Relaxed structures from a DFT study of these cases:
- bis(tert-butylimido)bis(dimethylamido)molybdenum adsorbed on a full inhibitor layer of bis(dimethylamino)dimethylsilane (bound by SiMe2(NMe2)2 → SiC4H12N* + C2H6N*; 1.1 per nm²) on bare TiN(100)
- the reaction Mo(NtBu)2(NMe2)2 → Mo(NtBu)2(NMe2)* + NMe2* (Mo(NtBu)2(NMe2)2 = bis(tert-butylimido)bis(dimethylamido)molybdenum) at a full inhibitor layer of bis(dimethylamino)dimethylsilane (bound by SiMe2(NMe2)2 → SiC4H12N* + C2H6N*; 1.1 per nm²) on bare TiN(100)
- the reaction [C4H12NSi]* + Mo(NtBu)2(NMe2)2 → NMe2* + [C4H12NSi]Mo(NtBu)2(NMe2)* (Mo(NtBu)2(NMe2)2 = bis(tert-butylimido)bis(dimethylamido)molybdenum) at a full inhibitor layer of bis(dimethylamino)dimethylsilane (bound by SiMe2(NMe2)2 → SiC4H12N* + C2H6N*; 1.1 per nm²) on bare TiN(100)
- bis(tert-butylimido)bis(dimethylamido)molybdenum adsorbed on a full inhibitor layer of bis(dimethylamino)dimethylsilane (bound by SiMe2(NMe2)2 → SiC4H12N* + C2H6N*; 1.1 per nm²), less one molecule per cell, on bare TiN(100)
- the reaction Mo(NtBu)2(NMe2)2 → Mo(NtBu)2(NMe2)* + NMe2* (Mo(NtBu)2(NMe2)2 = bis(tert-butylimido)bis(dimethylamido)molybdenum) at a full inhibitor layer of bis(dimethylamino)dimethylsilane (bound by SiMe2(NMe2)2 → SiC4H12N* + C2H6N*; 1.1 per nm²), less one molecule per cell, on bare TiN(100)

They can include metastable forms and reference structures, such as a clean host or a free molecule. Learned potentials proposed many of the starting structures, and made any amorphous part.

A slab (C24H66MoN88Si2Ti80), relaxed in r2SCAN+rVV10 with the first 80 atoms held:
261
Lattice="13.3585 0 0 0 13.3585 0 0 0 30" pbc="T T F"
N 0 0 6
N 6.679 0 6
Ti 4.676 0.668 6
Ti 11.355 0.668 6
N 2.672 1.336 6
N 9.351 1.336 6
Ti 0.668 2.004 6
Ti 7.347 2.004 6
N 5.343 2.672 6
N 12.023 2.672 6
Ti 3.34 3.34 6
Ti 10.019 3.34 6
N 1.336 4.008 6
N 8.015 4.008 6
Ti 6.011 4.676 6
Ti 12.691 4.676 6
N 4.008 5.343 6
N 10.687 5.343 6
Ti 2.004 6.011 6
Ti 8.683 6.011 6
N 0 6.679 6
N 6.679 6.679 6
Ti 4.676 7.347 6
Ti 11.355 7.347 6
N 2.672 8.015 6
N 9.351 8.015 6
Ti 0.668 8.683 6
Ti 7.347 8.683 6
N 5.343 9.351 6
N 12.023 9.351 6
Ti 3.34 10.019 6
Ti 10.019 10.019 6
N 1.336 10.687 6
N 8.015 10.687 6
Ti 6.011 11.355 6
Ti 12.691 11.355 6
N 4.008 12.023 6
N 10.687 12.023 6
Ti 2.004 12.691 6
Ti 8.683 12.691 6
Ti 0 0 8.112
Ti 6.679 0 8.112
N 4.676 0.668 8.112
N 11.355 0.668 8.112
Ti 2.672 1.336 8.112
Ti 9.351 1.336 8.112
N 0.668 2.004 8.112
N 7.347 2.004 8.112
Ti 5.343 2.672 8.112
Ti 12.023 2.672 8.112
N 3.34 3.34 8.112
N 10.019 3.34 8.112
Ti 1.336 4.008 8.112
Ti 8.015 4.008 8.112
N 6.011 4.676 8.112
N 12.691 4.676 8.112
Ti 4.008 5.343 8.112
Ti 10.687 5.343 8.112
N 2.004 6.011 8.112
N 8.683 6.011 8.112
Ti 0 6.679 8.112
Ti 6.679 6.679 8.112
N 4.676 7.347 8.112
N 11.355 7.347 8.112
Ti 2.672 8.015 8.112
Ti 9.351 8.015 8.112
N 0.668 8.683 8.112
N 7.347 8.683 8.112
Ti 5.343 9.351 8.112
Ti 12.023 9.351 8.112
N 3.34 10.019 8.112
N 10.019 10.019 8.112
Ti 1.336 10.687 8.112
Ti 8.015 10.687 8.112
N 6.011 11.355 8.112
N 12.691 11.355 8.112
Ti 4.008 12.023 8.112
Ti 10.687 12.023 8.112
N 2.004 12.691 8.112
N 8.683 12.691 8.112
Ti 11.36 7.348 10.117
Ti 4.677 0.657 10.166
Ti 11.385 0.663 10.206
N 2.68 1.33 10.236
N 9.358 1.342 10.239
Ti 0.668 1.969 10.219
Ti 7.345 2.029 10.214
N 5.34 2.663 10.249
N 12.019 2.679 10.237
Ti 3.342 3.319 10.224
Ti 9.992 3.362 10.225
N 1.333 4.002 10.236
Ti 6.041 4.658 10.22
Ti 12.683 4.699 10.24
N 4.01 5.345 10.24
N 10.692 5.354 10.246
Ti 1.989 6.021 10.218
Ti 8.698 5.999 10.228
N 6.684 6.675 10.237
N 13.349 6.683 10.236
Ti 4.684 7.374 10.201
N 2.668 8.02 10.232
Ti 0.639 8.67 10.238
Ti 7.33 8.69 10.226
N 12.023 9.354 10.235
Ti 3.378 10.017 10.224
Ti 10.039 10.003 10.226
N 1.34 10.683 10.243
N 8.02 10.686 10.239
Ti 5.993 11.328 10.221
Ti 12.691 11.379 10.221
N 4.001 12.028 10.248
N 10.679 12.027 10.238
Ti 1.988 12.71 10.233
Ti 8.668 12.7 10.226
N 6.671 0 10.255
N 8.017 4.012 10.256
N 9.353 8.01 10.25
N 5.35 9.347 10.259
N 0 13.356 10.259
Ti 2.585 1.373 12.247
Ti 9.348 1.363 12.224
Ti 5.373 2.734 12.244
Ti 12.052 2.67 12.219
Ti 1.34 4.016 12.214
Ti 3.979 5.342 12.216
Ti 6.678 6.654 12.22
Ti 2.679 8.035 12.22
Ti 9.31 8.037 12.249
Ti 12.031 9.427 12.249
Ti 1.325 10.684 12.215
Ti 8.023 10.683 12.222
Ti 10.659 12.034 12.226
Ti 6.755 13.338 12.246
N 11.335 0.683 12.335
N 7.34 1.987 12.334
Ti 10.678 5.293 12.263
Ti 0.084 6.65 12.264
N 4.671 7.318 12.327
Ti 3.991 11.922 12.259
N 2.006 12.684 12.347
N 0.668 2.013 12.353
N 3.342 3.338 12.379
N 10.037 3.35 12.361
N 5.993 4.674 12.354
N 12.696 4.678 12.401
N 2.009 6.018 12.378
N 8.692 6.03 12.36
N 0.661 8.687 12.387
N 7.373 8.665 12.373
N 3.336 10.011 12.357
N 10.018 10.02 12.388
N 12.677 11.346 12.374
N 6.022 11.358 12.36
N 8.681 12.704 12.392
Ti 8.021 4.02 12.505
Ti 5.377 9.314 12.522
Ti 13.339 13.338 12.539
N 4.687 0.658 12.817
N 11.321 7.327 13.017
N 13.274 0.107 14.524
Si 4.386 0.473 14.524
N 7.969 3.93 14.498
N 5.297 9.19 14.511
H 2.068 1.457 14.628
H 12.76 2.143 14.626
H 10.085 4.947 14.582
H 0.574 6.193 14.561
H 3.239 8.806 14.636
H 12.143 10.042 14.59
H 4.377 11.238 14.634
H 9.503 2.519 14.718
Si 11.758 7.57 14.652
H 6.706 12.362 14.688
H 8.91 6.967 14.766
H 2.738 11.944 14.765
H 6.679 5.535 14.91
H 7.302 9.677 14.894
H 0.534 11.501 14.92
H 0.826 7.9 14.952
C 3.793 12.102 14.988
C 3.034 1.625 15.135
H 7.87 1.893 15.061
H 3.278 2.687 15.074
C 0.152 7.053 15.098
H 10.512 9.699 15.138
C 12.703 1.224 15.226
C 8.525 2.771 15.151
H 5.964 3.957 15.239
H 11.804 4.854 15.167
C 4.169 8.608 15.187
C 11.544 9.346 15.194
C 6.914 4.526 15.272
H 4.263 7.512 15.312
C 10.78 5.138 15.415
C 6.437 9.221 15.387
C 0.126 12.375 15.437
N 5.808 0.74 15.503
H 11.642 1.064 15.497
C 6.725 12.973 15.599
H 6.744 8.207 15.711
N 10.726 6.57 15.82
C 9.308 7.023 15.788
H 7.756 13.31 15.758
H 12.548 12.053 15.929
H 3.894 12.064 16.081
H 2.829 1.369 16.181
H 13.247 1.435 16.162
H 8.694 2.946 16.228
H 10.424 4.503 16.232
H 0.191 6.761 16.152
H 9.237 8.046 16.158
H 4.027 9.039 16.193
H 11.909 9.457 16.216
H 0.832 12.643 16.244
H 7.189 4.612 16.338
H 6.23 9.794 16.308
H 0.673 3.889 16.389
H 8.699 6.372 16.415
H 6.46 12.297 16.429
H 5.073 2.307 16.702
C 5.708 1.426 16.779
H 1.84 5.049 17.047
H 6.699 1.761 17.105
C 1.239 4.168 17.281
H 1.912 3.344 17.526
H 5.305 0.773 17.573
H 12.207 2.933 17.909
Mo 11.331 6.513 17.946
N 12.788 5.542 18.084
H 13.225 9.87 18.106
H 10.796 10.273 18.188
H 8.314 3.925 18.309
H 0.472 8.22 18.361
N 11.744 8.403 18.382
C 0.295 4.452 18.456
H 9.713 8.914 18.543
H 7.298 6.193 18.743
C 13.062 8.932 18.657
C 12.815 3.21 18.773
C 10.698 9.333 18.751
N 9.953 5.976 18.888
H 0.099 2.365 19.031
H 9.666 3.346 19.293
C 8.739 3.921 19.314
H 1.692 5.766 19.467
H 12.147 3.415 19.612
C 1.103 4.875 19.687
H 13.187 9.158 19.727
C 9.01 5.355 19.78
C 7.709 6.168 19.754
H 10.745 9.583 19.821
H 8.032 3.427 19.985
H 1.781 4.074 19.989
H 7.897 7.193 20.077
H 6.965 5.723 20.418
H 0.432 5.1 20.518
H 10.534 4.78 21.207
C 9.603 5.35 21.192
H 9.82 6.369 21.515
H 8.903 4.899 21.898

A slab (C18H48MoN86SiTi80), relaxed in r2SCAN+rVV10 with the first 80 atoms held:
234
Lattice="13.3585 0 0 0 13.3585 0 0 0 27.5" pbc="T T F"
N 0 0 6
N 6.679 0 6
Ti 4.676 0.668 6
Ti 11.355 0.668 6
N 2.672 1.336 6
N 9.351 1.336 6
Ti 0.668 2.004 6
Ti 7.347 2.004 6
N 5.343 2.672 6
N 12.023 2.672 6
Ti 3.34 3.34 6
Ti 10.019 3.34 6
N 1.336 4.008 6
N 8.015 4.008 6
Ti 6.011 4.676 6
Ti 12.691 4.676 6
N 4.008 5.343 6
N 10.687 5.343 6
Ti 2.004 6.011 6
Ti 8.683 6.011 6
N 0 6.679 6
N 6.679 6.679 6
Ti 4.676 7.347 6
Ti 11.355 7.347 6
N 2.672 8.015 6
N 9.351 8.015 6
Ti 0.668 8.683 6
Ti 7.347 8.683 6
N 5.343 9.351 6
N 12.023 9.351 6
Ti 3.34 10.019 6
Ti 10.019 10.019 6
N 1.336 10.687 6
N 8.015 10.687 6
Ti 6.011 11.355 6
Ti 12.691 11.355 6
N 4.008 12.023 6
N 10.687 12.023 6
Ti 2.004 12.691 6
Ti 8.683 12.691 6
Ti 0 0 8.112
Ti 6.679 0 8.112
N 4.676 0.668 8.112
N 11.355 0.668 8.112
Ti 2.672 1.336 8.112
Ti 9.351 1.336 8.112
N 0.668 2.004 8.112
N 7.347 2.004 8.112
Ti 5.343 2.672 8.112
Ti 12.023 2.672 8.112
N 3.34 3.34 8.112
N 10.019 3.34 8.112
Ti 1.336 4.008 8.112
Ti 8.015 4.008 8.112
N 6.011 4.676 8.112
N 12.691 4.676 8.112
Ti 4.008 5.343 8.112
Ti 10.687 5.343 8.112
N 2.004 6.011 8.112
N 8.683 6.011 8.112
Ti 0 6.679 8.112
Ti 6.679 6.679 8.112
N 4.676 7.347 8.112
N 11.355 7.347 8.112
Ti 2.672 8.015 8.112
Ti 9.351 8.015 8.112
N 0.668 8.683 8.112
N 7.347 8.683 8.112
Ti 5.343 9.351 8.112
Ti 12.023 9.351 8.112
N 3.34 10.019 8.112
N 10.019 10.019 8.112
Ti 1.336 10.687 8.112
Ti 8.015 10.687 8.112
N 6.011 11.355 8.112
N 12.691 11.355 8.112
Ti 4.008 12.023 8.112
Ti 10.687 12.023 8.112
N 2.004 12.691 8.112
N 8.683 12.691 8.112
Ti 4.691 0.67 10.226
Ti 11.354 0.662 10.207
N 2.676 1.335 10.238
N 9.354 1.34 10.23
Ti 0.671 2.013 10.229
Ti 7.333 1.989 10.232
N 5.343 2.671 10.227
N 12.022 2.678 10.236
Ti 3.344 3.327 10.226
Ti 10.023 3.357 10.206
N 1.327 4.013 10.233
N 8.016 4.012 10.227
Ti 6.008 4.669 10.224
Ti 12.672 4.711 10.223
N 3.999 5.355 10.233
Ti 1.972 6.018 10.222
Ti 8.714 6.027 10.213
N 6.683 6.68 10.233
Ti 4.682 7.376 10.202
N 2.662 8.018 10.235
Ti 0.63 8.666 10.224
Ti 7.309 8.699 10.216
Ti 3.374 10.011 10.236
Ti 10.043 9.994 10.223
N 1.341 10.678 10.24
N 8.019 10.683 10.237
Ti 12.684 11.336 10.21
Ti 5.997 11.352 10.233
N 4.006 12.026 10.242
N 10.681 12.018 10.233
Ti 2.01 12.698 10.227
Ti 8.661 12.694 10.234
N 6.676 13.352 10.241
N 13.355 13.354 10.236
N 10.686 5.348 10.251
N 0 6.677 10.254
Ti 11.385 7.337 10.347
N 9.361 8.015 10.279
N 12.022 9.346 10.252
N 5.343 9.355 10.261
Ti 2.577 1.361 12.23
Ti 9.365 1.35 12.214
Ti 12.031 2.656 12.221
Ti 5.362 2.776 12.234
Ti 1.343 4.018 12.235
Ti 8.015 4.012 12.213
Ti 4.003 5.348 12.205
Ti 6.664 6.669 12.215
Ti 2.675 8.021 12.218
Ti 1.324 10.704 12.222
Ti 8.007 10.68 12.22
Ti 3.975 11.943 12.234
Ti 10.673 12.029 12.226
Ti 13.348 13.35 12.222
N 10.007 3.321 12.338
N 12.68 4.645 12.33
N 2.025 6.016 12.326
N 8.661 6.013 12.314
N 4.662 7.327 12.326
Ti 9.326 8.027 12.305
N 0.679 8.698 12.331
N 10.005 10.03 12.336
N 6.011 11.367 12.336
N 12.691 11.374 12.345
Ti 6.802 13.343 12.313
N 11.354 0.67 12.382
N 0.659 2.005 12.403
N 7.349 2.015 12.366
N 3.334 3.348 12.377
N 6.01 4.694 12.396
Ti 10.645 5.305 12.395
N 11.368 7.339 12.443
N 7.349 8.68 12.373
Ti 12.036 9.385 12.402
N 3.333 10.018 12.39
N 1.998 12.694 12.392
N 8.703 12.685 12.4
Ti 13.342 6.662 12.534
Ti 5.353 9.334 12.58
N 4.656 0.683 12.686
Si 4.965 0.738 14.389
H 2.124 4.772 14.383
N 13.242 6.58 14.538
N 6.62 0.099 14.649
H 5.538 3.251 14.618
N 10.503 5.242 14.551
N 5.367 9.27 14.554
N 12.079 9.437 14.551
H 8.581 4.34 14.694
H 2.488 7.17 14.693
Mo 11.421 7.294 14.681
H 0.785 9.137 14.724
H 7.566 1.985 14.833
H 12.193 4.034 14.791
H 8.592 6.124 14.785
H 7.395 8.736 14.795
H 10.087 10.083 14.819
H 6.042 11.418 14.842
H 11.297 11.4 14.759
H 10.644 3.158 14.868
H 0.598 3.975 14.868
H 3.34 9.743 14.872
H 0.268 10.837 14.91
H 3.614 12.058 14.991
H 8.622 0.579 15.06
C 4.923 2.479 15.103
H 3.896 2.851 15.115
C 11.168 4.09 15.143
C 9.141 5.228 15.067
C 0.012 9.783 15.13
C 11.099 10.364 15.106
H 7.757 11.748 15.101
C 1.376 4.675 15.175
H 2.745 0.191 15.31
C 7.621 0.985 15.256
C 6.742 12.132 15.273
C 6.463 8.79 15.36
C 4.237 9.47 15.43
C 3.734 13.081 15.359
C 0.821 6.067 15.553
C 2.033 6.996 15.673
H 6.255 7.782 15.767
H 1.888 4.234 16.035
H 4.02 8.562 16.01
H 5.282 2.431 16.137
H 1.756 7.952 16.112
H 11.174 4.143 16.241
H 9.139 5.148 16.161
H 6.63 9.439 16.235
H 0.003 9.678 16.226
H 4.439 10.261 16.174
H 11.156 10.388 16.199
H 7.494 1.044 16.346
H 2.796 6.537 16.31
N 10.801 7.538 16.319
H 6.593 12.191 16.36
H 4.025 13.01 16.412
C 0.194 5.968 16.944
H 12.729 5.258 16.954
H 8.931 9.301 17.045
H 8.238 7.675 17.081
H 13.163 6.939 17.242
C 8.913 8.359 17.596
H 0.943 5.646 17.671
C 10.319 7.757 17.66
H 9.589 5.725 17.966
H 11.267 9.701 17.973
C 10.268 6.432 18.439
C 11.247 8.713 18.43
H 11.257 5.979 18.497
H 12.267 8.328 18.461
H 8.523 8.547 18.6
H 9.913 6.616 19.456
H 10.892 8.821 19.458

A slab (C18H48MoN86SiTi80), relaxed in r2SCAN+rVV10 with the first 80 atoms held:
234
Lattice="13.3585 0 0 0 13.3585 0 0 0 27.5" pbc="T T F"
N 0 0 6
N 6.679 0 6
Ti 4.676 0.668 6
Ti 11.355 0.668 6
N 2.672 1.336 6
N 9.351 1.336 6
Ti 0.668 2.004 6
Ti 7.347 2.004 6
N 5.343 2.672 6
N 12.023 2.672 6
Ti 3.34 3.34 6
Ti 10.019 3.34 6
N 1.336 4.008 6
N 8.015 4.008 6
Ti 6.011 4.676 6
Ti 12.691 4.676 6
N 4.008 5.343 6
N 10.687 5.343 6
Ti 2.004 6.011 6
Ti 8.683 6.011 6
N 0 6.679 6
N 6.679 6.679 6
Ti 4.676 7.347 6
Ti 11.355 7.347 6
N 2.672 8.015 6
N 9.351 8.015 6
Ti 0.668 8.683 6
Ti 7.347 8.683 6
N 5.343 9.351 6
N 12.023 9.351 6
Ti 3.34 10.019 6
Ti 10.019 10.019 6
N 1.336 10.687 6
N 8.015 10.687 6
Ti 6.011 11.355 6
Ti 12.691 11.355 6
N 4.008 12.023 6
N 10.687 12.023 6
Ti 2.004 12.691 6
Ti 8.683 12.691 6
Ti 0 0 8.112
Ti 6.679 0 8.112
N 4.676 0.668 8.112
N 11.355 0.668 8.112
Ti 2.672 1.336 8.112
Ti 9.351 1.336 8.112
N 0.668 2.004 8.112
N 7.347 2.004 8.112
Ti 5.343 2.672 8.112
Ti 12.023 2.672 8.112
N 3.34 3.34 8.112
N 10.019 3.34 8.112
Ti 1.336 4.008 8.112
Ti 8.015 4.008 8.112
N 6.011 4.676 8.112
N 12.691 4.676 8.112
Ti 4.008 5.343 8.112
Ti 10.687 5.343 8.112
N 2.004 6.011 8.112
N 8.683 6.011 8.112
Ti 0 6.679 8.112
Ti 6.679 6.679 8.112
N 4.676 7.347 8.112
N 11.355 7.347 8.112
Ti 2.672 8.015 8.112
Ti 9.351 8.015 8.112
N 0.668 8.683 8.112
N 7.347 8.683 8.112
Ti 5.343 9.351 8.112
Ti 12.023 9.351 8.112
N 3.34 10.019 8.112
N 10.019 10.019 8.112
Ti 1.336 10.687 8.112
Ti 8.015 10.687 8.112
N 6.011 11.355 8.112
N 12.691 11.355 8.112
Ti 4.008 12.023 8.112
Ti 10.687 12.023 8.112
N 2.004 12.691 8.112
N 8.683 12.691 8.112
Ti 4.691 0.671 10.219
Ti 11.355 0.663 10.211
N 2.676 1.335 10.239
N 9.353 1.341 10.232
Ti 0.67 2.011 10.229
Ti 7.33 1.988 10.237
N 5.344 2.67 10.226
N 12.023 2.68 10.236
Ti 3.35 3.325 10.228
Ti 10.024 3.355 10.203
N 1.328 4.012 10.235
N 8.018 4.013 10.228
Ti 6.008 4.667 10.228
Ti 12.672 4.716 10.217
N 10.684 5.348 10.248
N 3.998 5.354 10.235
Ti 1.971 6.021 10.219
Ti 8.713 6.03 10.213
N 0.002 6.678 10.245
N 6.684 6.678 10.231
Ti 4.686 7.374 10.204
N 2.662 8.018 10.234
Ti 0.629 8.664 10.219
Ti 7.313 8.695 10.214
Ti 3.37 10.013 10.232
Ti 10.039 9.992 10.22
N 1.34 10.678 10.241
N 8.018 10.683 10.239
Ti 5.997 11.35 10.241
Ti 12.684 11.339 10.206
N 4.006 12.026 10.249
N 10.679 12.017 10.233
Ti 2.009 12.7 10.23
Ti 8.659 12.693 10.237
N 6.674 13.351 10.245
N 13.355 13.354 10.235
Ti 11.386 7.338 10.334
N 9.361 8.014 10.286
N 12.021 9.349 10.25
N 5.342 9.354 10.262
Ti 9.365 1.346 12.216
Ti 2.58 1.359 12.235
Ti 12.028 2.658 12.224
Ti 5.363 2.777 12.241
Ti 1.341 4.017 12.228
Ti 8.023 4.007 12.214
Ti 3.998 5.347 12.209
Ti 6.666 6.669 12.219
Ti 2.673 8.022 12.217
Ti 1.319 10.705 12.223
Ti 8.004 10.676 12.226
Ti 3.974 11.943 12.239
Ti 10.676 12.034 12.225
Ti 13.35 13.355 12.222
N 10.013 3.324 12.323
N 12.688 4.653 12.313
N 2.017 6.014 12.347
N 8.661 6.011 12.316
N 4.662 7.323 12.31
Ti 9.329 8.027 12.343
N 0.677 8.696 12.316
N 10.004 10.034 12.328
N 12.692 11.374 12.327
Ti 6.801 13.341 12.321
N 11.355 0.671 12.385
N 0.66 2.01 12.404
N 7.353 2.016 12.369
N 3.332 3.348 12.382
N 6.01 4.694 12.391
Ti 10.65 5.336 12.411
N 11.391 7.334 12.382
N 7.356 8.677 12.366
Ti 12.018 9.368 12.42
N 3.327 10.018 12.383
N 6.004 11.355 12.362
N 1.997 12.692 12.399
N 8.701 12.684 12.404
Ti 13.357 6.665 12.614
Ti 5.347 9.323 12.563
N 4.652 0.68 12.713
Si 4.99 0.816 14.406
H 5.655 3.339 14.529
N 10.535 5.21 14.534
N 13.198 6.651 14.539
N 5.302 9.048 14.525
N 12.095 9.489 14.532
H 8.729 4.103 14.628
H 12.322 4.155 14.645
H 1.883 4.77 14.554
Mo 11.261 7.369 14.57
H 6.812 7.583 14.628
N 6.626 0.121 14.655
H 0.78 9.085 14.676
H 11.488 11.509 14.722
H 7.629 1.977 14.839
H 10.861 3.144 14.804
H 8.552 5.877 14.819
H 2.456 7.208 14.763
H 10.166 10.298 14.779
H 0.354 10.814 14.828
H 6.015 11.454 14.827
H 3.7 10.337 14.921
C 5.04 2.59 15.046
H 5.17 6.987 15.019
H 8.643 0.539 15.06
H 4.024 2.987 15.102
C 11.325 4.113 15.066
C 9.187 5.027 15.05
C 5.858 7.85 15.106
C 0.05 9.777 15.079
C 11.193 10.497 15.072
H 7.725 11.75 15.11
H 3.547 12.275 15.216
C 7.656 0.975 15.26
C 6.717 12.15 15.274
H 2.765 0.478 15.391
H 0.517 4.039 15.444
C 4.36 9.644 15.446
C 1.28 4.812 15.469
C 3.725 13.318 15.479
C 0.717 6.241 15.65
C 1.963 7.137 15.739
H 3.723 8.89 15.92
H 8.06 9.214 15.856
N 10.251 7.784 15.964
H 5.444 2.548 16.064
H 9.201 4.879 16.136
H 1.715 8.135 16.089
H 11.393 4.142 16.162
H 6.078 7.98 16.174
H 0.055 9.71 16.177
H 11.248 10.526 16.167
H 7.534 1.037 16.35
H 1.954 4.578 16.298
H 4.861 10.189 16.263
H 2.688 6.71 16.438
H 6.552 12.2 16.359
H 4.025 13.348 16.531
H 9.127 10.312 16.742
C 8.571 9.378 16.807
H 7.913 6.722 16.915
H 12.467 5.7 17.017
C 13.353 6.335 16.997
C 9.505 8.197 17.128
H 13.024 7.362 17.166
H 7.817 9.491 17.591
C 8.655 7.028 17.651
H 0.659 6.041 17.814
H 9.292 6.174 17.883
H 11.162 9.379 17.902
C 10.483 8.596 18.242
H 11.081 7.735 18.546
H 8.135 7.331 18.564
H 9.935 8.965 19.114

A slab (C6H18N82SiTi80), relaxed in r2SCAN+rVV10 with the first 80 atoms held:
187
Lattice="13.3585 0 0 0 13.3585 0 0 0 25" pbc="T T F"
N 0 0 6
N 6.679 0 6
Ti 4.676 0.668 6
Ti 11.355 0.668 6
N 2.672 1.336 6
N 9.351 1.336 6
Ti 0.668 2.004 6
Ti 7.347 2.004 6
N 5.343 2.672 6
N 12.023 2.672 6
Ti 3.34 3.34 6
Ti 10.019 3.34 6
N 1.336 4.008 6
N 8.015 4.008 6
Ti 6.011 4.676 6
Ti 12.691 4.676 6
N 4.008 5.343 6
N 10.687 5.343 6
Ti 2.004 6.011 6
Ti 8.683 6.011 6
N 0 6.679 6
N 6.679 6.679 6
Ti 4.676 7.347 6
Ti 11.355 7.347 6
N 2.672 8.015 6
N 9.351 8.015 6
Ti 0.668 8.683 6
Ti 7.347 8.683 6
N 5.343 9.351 6
N 12.023 9.351 6
Ti 3.34 10.019 6
Ti 10.019 10.019 6
N 1.336 10.687 6
N 8.015 10.687 6
Ti 6.011 11.355 6
Ti 12.691 11.355 6
N 4.008 12.023 6
N 10.687 12.023 6
Ti 2.004 12.691 6
Ti 8.683 12.691 6
Ti 0 0 8.112
Ti 6.679 0 8.112
N 4.676 0.668 8.112
N 11.355 0.668 8.112
Ti 2.672 1.336 8.112
Ti 9.351 1.336 8.112
N 0.668 2.004 8.112
N 7.347 2.004 8.112
Ti 5.343 2.672 8.112
Ti 12.023 2.672 8.112
N 3.34 3.34 8.112
N 10.019 3.34 8.112
Ti 1.336 4.008 8.112
Ti 8.015 4.008 8.112
N 6.011 4.676 8.112
N 12.691 4.676 8.112
Ti 4.008 5.343 8.112
Ti 10.687 5.343 8.112
N 2.004 6.011 8.112
N 8.683 6.011 8.112
Ti 0 6.679 8.112
Ti 6.679 6.679 8.112
N 4.676 7.347 8.112
N 11.355 7.347 8.112
Ti 2.672 8.015 8.112
Ti 9.351 8.015 8.112
N 0.668 8.683 8.112
N 7.347 8.683 8.112
Ti 5.343 9.351 8.112
Ti 12.023 9.351 8.112
N 3.34 10.019 8.112
N 10.019 10.019 8.112
Ti 1.336 10.687 8.112
Ti 8.015 10.687 8.112
N 6.011 11.355 8.112
N 12.691 11.355 8.112
Ti 4.008 12.023 8.112
Ti 10.687 12.023 8.112
N 2.004 12.691 8.112
N 8.683 12.691 8.112
Ti 4.692 0.663 10.225
Ti 11.356 0.667 10.211
N 2.677 1.332 10.241
N 9.355 1.339 10.234
Ti 0.671 2.004 10.222
Ti 7.339 1.991 10.234
N 5.343 2.669 10.238
N 12.022 2.673 10.237
Ti 3.341 3.329 10.224
Ti 10.019 3.343 10.213
N 1.335 4.009 10.237
N 8.015 4.01 10.236
Ti 6.006 4.671 10.227
Ti 12.688 4.68 10.217
N 10.687 5.346 10.237
N 4.007 5.351 10.239
Ti 2.005 6.012 10.218
Ti 8.688 6.019 10.215
N 0.002 6.681 10.239
N 6.679 6.68 10.239
Ti 11.358 7.347 10.221
Ti 4.683 7.373 10.209
N 2.67 8.016 10.236
N 9.343 8.019 10.24
Ti 0.665 8.685 10.219
Ti 7.312 8.696 10.221
N 12.022 9.351 10.237
Ti 3.373 10.012 10.23
Ti 10.022 10.013 10.217
N 1.341 10.683 10.238
N 8.016 10.686 10.238
Ti 6.003 11.352 10.241
Ti 12.688 11.354 10.211
N 4.009 12.023 10.239
N 10.682 12.023 10.238
Ti 2.011 12.69 10.23
Ti 8.663 12.699 10.235
N 6.677 13.354 10.243
N 13.357 13.357 10.237
N 5.344 9.353 10.261
Ti 2.581 1.367 12.23
Ti 9.375 1.357 12.225
Ti 12.033 2.673 12.23
Ti 5.361 2.768 12.234
Ti 1.334 4.024 12.228
Ti 8.032 4.013 12.223
Ti 10.685 5.343 12.23
Ti 3.986 5.351 12.226
Ti 0.002 6.68 12.233
Ti 6.679 6.665 12.228
Ti 2.67 8.02 12.229
Ti 9.355 8.012 12.226
Ti 12.021 9.354 12.229
Ti 1.31 10.687 12.223
Ti 8.018 10.669 12.226
Ti 3.97 11.933 12.239
Ti 10.679 12.025 12.23
Ti 13.346 13.345 12.228
N 4.667 7.325 12.329
Ti 6.808 13.343 12.315
N 11.359 0.671 12.384
N 0.663 2.007 12.399
N 7.353 2.017 12.371
N 3.334 3.343 12.386
N 10.026 3.345 12.389
N 6.011 4.684 12.402
N 12.69 4.682 12.387
N 2 6.018 12.388
N 8.689 6.015 12.387
N 11.355 7.348 12.386
N 0.661 8.684 12.387
N 7.355 8.675 12.365
N 3.328 10.017 12.369
N 10.02 10.012 12.388
N 6.014 11.358 12.35
N 12.685 11.353 12.386
N 1.996 12.691 12.386
N 8.71 12.687 12.399
Ti 5.357 9.328 12.534
N 4.657 0.678 12.686
Si 4.905 0.522 14.395
N 5.264 9.156 14.526
N 6.616 0.046 14.648
H 3.168 9.103 14.674
H 3.943 11.544 14.729
H 7.361 2.02 14.861
H 5.189 2.984 14.922
H 7.33 9.155 14.926
H 6.21 11.329 14.857
H 7.915 11.8 15.039
H 8.556 0.734 15.076
H 3.976 7.578 15.124
H 2.781 12.823 15.132
H 3.558 2.42 15.242
C 4.056 8.683 15.158
C 3.838 12.547 15.168
C 7.516 1.025 15.271
C 4.611 2.134 15.305
H 6.515 7.637 15.334
C 6.399 8.741 15.317
C 6.878 12.09 15.254
H 4.01 8.968 16.221
H 4.127 12.427 16.218
H 6.766 12.129 16.346
H 7.377 1.053 16.36
H 4.874 2.025 16.361
H 6.296 9.056 16.368
